Relaxed structures: F-43m GaAs(110) on P63/mmc WSe2(0001)

4 cells of GaAs(110) on 10 of WSe2(0001), with [001] along [1-100]; the film is strained by +3.2% and +1.1% in the plane and −0.8% along its normal. The learned potential PET-MAD placed the film on the substrate, for up to three pairs of terminations. DFT then relaxed up to 6 Å on each side of the interface, with the rest of the substrate held and the rest of the film rigid, and the same atoms of each slab alone.

The strained slab of F-43m GaAs(110) alone (48 As and 48 Ga atoms), relaxed in r2SCAN+rVV10:
96
Lattice="0 5.7146 0 -16.4966 0 0 0 0 35.84" pbc="T T F"
As -14.152 1.371 6.812
As -10.026 1.371 6.814
As -5.902 1.371 6.813
As -1.78 1.37 6.812
Ga -16.214 2.545 7.46
Ga -12.089 2.544 7.461
Ga -7.964 2.545 7.46
Ga -3.84 2.546 7.458
Ga -14.144 0.101 8.932
Ga -10.019 0.101 8.932
Ga -5.895 0.101 8.932
Ga -1.771 0.101 8.931
As -16.207 4.414 9.01
As -12.083 4.414 9.011
As -7.959 4.414 9.01
As -3.835 4.414 9.009
As -14.143 1.522 10.974
As -10.019 1.522 10.974
As -5.895 1.522 10.974
As -1.771 1.522 10.973
Ga -16.205 2.937 10.996
Ga -12.08 2.937 10.997
Ga -7.956 2.937 10.996
Ga -3.832 2.937 10.996
Ga -14.143 0.089 12.966
Ga -10.019 0.089 12.966
Ga -5.895 0.089 12.966
Ga -1.771 0.089 12.966
As -16.205 4.4 12.966
As -12.081 4.4 12.966
As -7.957 4.4 12.966
As -3.833 4.4 12.966
As -14.143 1.543 14.948
As -10.019 1.543 14.948
As -5.895 1.543 14.948
As -1.771 1.543 14.948
Ga -16.205 2.947 14.948
Ga -12.081 2.947 14.948
Ga -7.957 2.947 14.948
Ga -3.833 2.947 14.948
Ga -14.143 0.089 16.929
Ga -10.019 0.089 16.929
Ga -5.895 0.089 16.929
Ga -1.771 0.089 16.929
As -16.205 4.4 16.929
As -12.081 4.4 16.929
As -7.957 4.4 16.929
As -3.833 4.4 16.929
As -14.143 1.543 18.911
As -10.019 1.543 18.911
As -5.895 1.543 18.911
As -1.771 1.543 18.911
Ga -16.205 2.947 18.911
Ga -12.081 2.947 18.911
Ga -7.957 2.947 18.911
Ga -3.833 2.947 18.911
Ga -14.143 0.089 20.892
Ga -10.019 0.089 20.892
Ga -5.895 0.089 20.892
Ga -1.771 0.089 20.892
As -16.205 4.4 20.892
As -12.081 4.4 20.892
As -7.957 4.4 20.892
As -3.833 4.4 20.892
As -14.143 1.543 22.874
As -10.019 1.543 22.874
As -5.895 1.543 22.874
As -1.771 1.543 22.874
Ga -16.205 2.947 22.874
Ga -12.081 2.947 22.874
Ga -7.957 2.947 22.874
Ga -3.833 2.947 22.874
Ga -14.142 0.077 24.844
Ga -10.018 0.077 24.844
Ga -5.894 0.077 24.844
Ga -1.77 0.077 24.844
As -16.205 4.377 24.866
As -12.081 4.377 24.866
As -7.957 4.377 24.866
As -3.833 4.377 24.866
As -14.145 1.558 26.83
As -10.021 1.558 26.83
As -5.897 1.558 26.83
As -1.773 1.558 26.83
Ga -16.205 2.959 26.909
Ga -12.081 2.959 26.909
Ga -7.957 2.959 26.909
Ga -3.833 2.959 26.909
Ga -14.15 5.404 28.382
Ga -10.026 5.404 28.382
Ga -5.902 5.404 28.382
Ga -1.778 5.404 28.382
As -16.213 4.233 29.028
As -12.089 4.233 29.028
As -7.965 4.233 29.028
As -3.841 4.233 29.028
